Relaxed structures: R32 Ni3Se2(01-12) on P2/c InTaO4(110)

3 cells of Ni3Se2(01-12) on 2 of InTaO4(110), with [20-2-1] along [1-10]; the film is strained by +3.5% and +0.3% in the plane and −1.6% along its normal. The learned potential PET-MAD placed the film on the substrate, for up to three pairs of terminations. DFT then relaxed up to 6 Å on each side of the interface, with the rest of the substrate held and the rest of the film rigid, and the same atoms of each slab alone.

The interface (20 In, 36 Ni, 80 O, 24 Se and 20 Ta atoms), relaxed in r2SCAN+rVV10:
180
Lattice="-0.1122 7.5374 0 -10.3241 0 0 0 0 44.8" pbc="T T F"
O -8.974 1.103 6.986
O -3.812 1.103 6.986
O -8.515 4.595 7.044
O -3.353 4.595 7.044
In -8.726 6.629 7.624
In -3.564 6.629 7.624
Ta -8.996 2.865 7.708
Ta -3.834 2.865 7.708
O -5.554 3.23 8.128
O -0.392 3.23 8.128
O -6.874 7.229 8.256
O -1.712 7.229 8.256
O -8.117 2.599 9.333
O -2.955 2.599 9.333
O -9.749 6.267 9.432
O -4.587 6.267 9.432
Ta -6.271 7.185 9.991
Ta -1.109 7.185 9.991
In -6.273 3.436 10.055
In -1.111 3.436 10.055
O -5.437 1.384 10.238
O -0.275 1.384 10.238
O -7.209 5.309 10.263
O -2.047 5.309 10.263
O -7.823 0.034 11.037
O -2.661 0.034 11.037
O -9.64 3.963 11.104
O -4.478 3.963 11.104
In -8.837 1.865 11.316
In -3.675 1.865 11.316
Ta -8.861 5.675 11.298
Ta -3.699 5.675 11.298
O -5.333 6.632 11.835
O -0.171 6.632 11.835
O -7.071 2.865 12
O -1.909 2.865 12
O -8.115 5.548 13.028
O -2.953 5.548 13.028
O -9.806 1.784 13.186
O -4.644 1.784 13.186
Ta -6.284 2.767 13.719
Ta -1.122 2.767 13.719
In -6.34 6.556 13.702
In -1.178 6.556 13.702
O -7.225 0.878 13.943
O -2.063 0.878 13.943
O -5.534 4.492 13.911
O -0.372 4.492 13.911
O -7.925 3.117 14.78
O -2.763 3.117 14.78
O -9.728 7.04 14.813
O -4.566 7.04 14.813
Ta -8.865 1.229 15.005
Ta -3.703 1.229 15.005
In -8.921 4.977 15.022
In -3.759 4.977 15.022
O -5.344 2.212 15.537
O -0.181 2.212 15.537
O -7.147 5.985 15.695
O -1.985 5.985 15.695
O -8.115 1.113 16.738
O -2.953 1.113 16.738
O -9.918 4.886 16.895
O -4.756 4.886 16.895
In -6.34 2.121 17.411
In -1.178 2.121 17.411
Ta -6.397 5.87 17.428
Ta -1.234 5.87 17.428
O -5.534 0.058 17.62
O -0.372 0.058 17.62
O -7.337 3.981 17.653
O -2.175 3.981 17.653
O -9.728 2.606 18.522
O -4.566 2.606 18.522
O -8.037 6.22 18.49
O -2.875 6.22 18.49
In -8.921 0.543 18.731
In -3.759 0.543 18.731
Ta -8.977 4.332 18.714
Ta -3.816 4.332 18.714
O -5.456 5.315 19.247
O -0.294 5.315 19.247
O -7.147 1.551 19.405
O -1.985 1.551 19.405
O -8.205 4.227 20.43
O -3.049 4.233 20.437
O -9.933 0.433 20.6
O -4.744 0.466 20.638
Ta -6.412 1.389 21.137
Ta -1.236 1.387 21.13
In -6.428 5.233 21.127
In -1.276 5.222 21.121
O -5.681 3.135 21.315
O -0.501 3.125 21.299
O -7.458 7.061 21.296
O -2.281 7.058 21.403
O -8.052 1.765 22.164
O -2.871 1.782 22.196
O -9.862 5.683 22.248
In -9.029 3.618 22.342
In -3.883 3.63 22.338
O -4.672 5.718 22.271
Ta -9.066 7.41 22.454
Ta -3.926 7.459 22.503
O -0.279 0.839 23.029
O -5.496 0.798 23.07
O -2.091 4.476 23.122
O -7.287 4.618 23.096
O -8.16 7.25 24.022
O -9.906 3.492 24.22
O -4.821 3.627 24.171
O -3.167 7.465 24.194
Ta -6.477 4.144 24.7
Ta -1.167 4.206 24.704
In -1.256 0.693 24.905
In -6.374 0.417 25.043
O -7.409 2.618 25.248
O -0.72 5.974 25.179
O -1.778 2.673 25.727
O -6.36 5.728 25.755
Se -9.275 0.27 26.426
Se -3.251 5.427 26.36
Se -4.754 2.413 26.716
Ni -1.196 6.414 26.941
Ni -7.753 1.903 26.973
Ni -5.323 5.739 27.368
Ni -2.683 3.307 27.46
Ni -5.718 0.671 27.671
Ni -9.317 6.078 27.942
Ni -6.16 3.278 28.329
Ni -9.785 0.923 28.51
Ni -2.994 5.771 28.535
Se -7.487 5.161 28.94
Se -0.709 2.779 29
Se -4.01 0.175 29.119
Se -7.525 1.425 29.162
Se -4.103 3.898 29.312
Se -0.833 6.448 29.259
Ni -2.778 2.073 29.828
Ni -9.767 4.599 29.837
Ni -6.313 7.019 29.774
Ni -7.582 3.361 30.506
Ni -0.693 0.878 30.586
Ni -4.197 5.874 30.634
Ni -8.049 5.814 31.227
Ni -4.557 0.823 31.281
Ni -1.133 3.325 31.284
Se -9.214 0.202 31.955
Se -5.81 2.714 31.955
Se -2.406 5.226 31.955
Se -2.402 1.441 32.065
Se -9.322 3.953 32.065
Se -5.918 6.466 32.065
Ni -7.988 2.077 32.741
Ni -4.584 4.59 32.741
Ni -1.18 7.102 32.741
Ni -5.839 0.863 33.459
Ni -2.435 3.375 33.459
Ni -9.355 5.888 33.459
Ni -9.705 0.816 34.175
Ni -6.301 3.328 34.175
Ni -2.897 5.841 34.175
Se -4.03 0.233 34.803
Se -0.626 2.745 34.803
Se -7.547 5.258 34.803
Se -7.582 1.411 34.996
Se -4.178 3.924 34.996
Se -0.774 6.436 34.996
Ni -2.825 2.167 35.634
Ni -9.746 4.679 35.634
Ni -6.342 7.192 35.634
Ni -0.827 0.802 36.154
Ni -7.747 3.315 36.154
Ni -4.343 5.827 36.154
Ni -4.195 0.584 37.029
Ni -0.791 3.097 37.029
Ni -7.711 5.609 37.029
Se -2.245 1.491 37.833
Se -9.165 4.003 37.833
Se -5.761 6.516 37.833

The strained slab of R32 Ni3Se2(01-12) alone (36 Ni and 24 Se atoms), relaxed in r2SCAN+rVV10:
60
Lattice="-0.1122 7.5374 0 -10.3241 0 0 0 0 25.6" pbc="T T F"
Se -5.876 2.491 7.013
Se -2.472 5.004 7.013
Se -9.392 7.517 7.013
Ni -7.906 1.677 7.776
Ni -4.502 4.19 7.775
Ni -1.098 6.702 7.776
Ni -5.773 0.889 8.651
Ni -2.369 3.401 8.651
Ni -9.289 5.914 8.651
Ni -9.769 0.746 9.174
Ni -6.365 3.259 9.174
Ni -2.961 5.771 9.174
Se -4.014 0.149 9.826
Se -0.611 2.662 9.826
Se -7.531 5.175 9.826
Se -7.627 1.377 10.027
Se -4.223 3.889 10.027
Se -0.819 6.402 10.027
Ni -2.836 2.039 10.64
Ni -9.756 4.551 10.64
Ni -6.352 7.064 10.64
Ni -0.686 0.803 11.348
Ni -7.606 3.315 11.348
Ni -4.202 5.828 11.348
Ni -4.539 0.756 12.066
Ni -1.135 3.269 12.066
Ni -8.055 5.781 12.066
Se -9.211 0.148 12.75
Se -5.807 2.661 12.75
Se -2.403 5.173 12.75
Se -2.399 1.388 12.86
Se -9.319 3.9 12.86
Se -5.915 6.413 12.86
Ni -7.985 2.024 13.536
Ni -4.581 4.537 13.536
Ni -1.177 7.049 13.536
Ni -5.836 0.81 14.253
Ni -2.432 3.322 14.253
Ni -9.352 5.835 14.253
Ni -9.702 0.762 14.969
Ni -6.298 3.275 14.969
Ni -2.894 5.787 14.969
Se -4.027 0.18 15.598
Se -0.624 2.692 15.598
Se -7.544 5.205 15.598
Se -7.578 1.358 15.791
Se -4.175 3.87 15.791
Se -0.771 6.383 15.791
Ni -2.822 2.114 16.429
Ni -9.743 4.626 16.429
Ni -6.339 7.139 16.429
Ni -0.824 0.749 16.949
Ni -7.744 3.261 16.949
Ni -4.34 5.774 16.949
Ni -4.192 0.531 17.824
Ni -0.788 3.044 17.824
Ni -7.708 5.556 17.824
Se -2.242 1.438 18.628
Se -9.162 3.95 18.628
Se -5.758 6.462 18.628
